Relaxed point defects in GaCu2O4 (I41/amd)

Each is one defect in a periodic cell, named by the atoms that it adds and removes. Nearby atoms may have rearranged, and its site needn't be the most stable one. Unless it was free, the lattice is the bulk crystal's, which may come from another functional.

One O vacancy (Cu24Ga12O47, net moment 34 μB), relaxed in r2SCAN:
83
Lattice="8.6412 2.8804 -4.2495 -2.8804 8.6412 -4.2495 2.8804 8.6412 4.2495" pbc="T T T"
Ga 5.755 10.099 -7.425
O 5.743 8.564 -6.365
O 5.767 11.64 -6.354
Cu 7.167 12.992 -6.355
Cu 4.343 12.97 -6.347
Ga 2.854 10.034 -5.294
O 4.41 12.967 -4.353
O 7.125 12.96 -4.353
O 1.362 7.169 -4.294
O 4.41 7.179 -4.281
O 7.103 7.214 -4.313
Cu 5.739 8.649 -4.27
Cu 5.773 11.51 -4.272
Cu 5.764 14.379 -4.276
Cu 5.752 5.743 -4.214
Cu -0.009 8.626 -4.214
O 1.355 10.051 -4.173
O 4.398 10.084 -4.227
O 7.171 10.061 -4.228
Cu -0.004 11.51 -4.221
O 4.418 15.808 -4.228
O 7.099 15.814 -4.244
Cu 5.753 17.269 -4.211
O 7.147 4.354 -4.102
O -1.403 10.12 -4.115
Ga 8.639 7.699 -3.521
Ga 2.886 7.181 -3.201
Ga 2.902 12.953 -3.226
Ga 8.633 12.965 -3.218
O 5.65 2.858 -2.151
Cu 1.439 4.299 -2.151
O 0.105 8.667 -2.213
O 5.782 8.722 -2.165
O 5.756 11.455 -2.163
O 2.837 2.923 -2.064
Cu 4.321 4.284 -2.104
O 0 5.657 -2.117
O 2.898 5.665 -2.111
O 5.816 5.677 -2.122
O 2.917 8.696 -2.11
O 8.649 8.767 -2.079
Cu 1.448 10.073 -2.137
Cu 4.329 10.073 -2.132
Cu 7.192 10.12 -2.097
Cu 10.098 10.143 -2.082
O 2.877 11.437 -2.134
O -0.067 11.464 -2.149
O 8.639 11.492 -2.065
O 5.769 14.449 -2.071
O 2.886 14.452 -2.119
O 8.634 14.46 -2.104
Cu 1.445 15.847 -2.106
Cu 4.33 15.792 -2.117
Cu 7.192 15.806 -2.124
O 5.755 17.154 -2.121
O 2.885 17.195 -2.042
Ga 0.039 7.228 -1.102
Ga 5.78 7.212 -1.064
Ga -0.017 12.984 -1.069
Ga 5.763 12.937 -1.02
O 4.249 4.299 -0.052
O 1.539 4.353 -0.068
O 1.505 10.065 -0.075
Cu 2.928 5.779 -0.012
O 1.519 7.18 0.049
O 4.269 7.218 0.04
Cu 2.887 8.636 0.002
O 7.252 10.047 -0.024
O 4.246 10.073 -0.039
O 9.988 10.089 0.002
Cu 2.868 11.503 -0.01
O 1.505 12.953 0.016
Cu 2.875 14.38 -0.002
O 1.516 15.838 -0.009
Cu 8.632 11.507 0.063
O 4.23 12.929 0.05
O 7.271 12.922 0.092
Ga 5.745 10.056 1.083
O 2.878 5.869 2.107
O 2.889 8.608 2.139
O 2.855 11.588 2.114
Cu 1.416 12.952 2.086
Ga 2.865 10.111 3.246
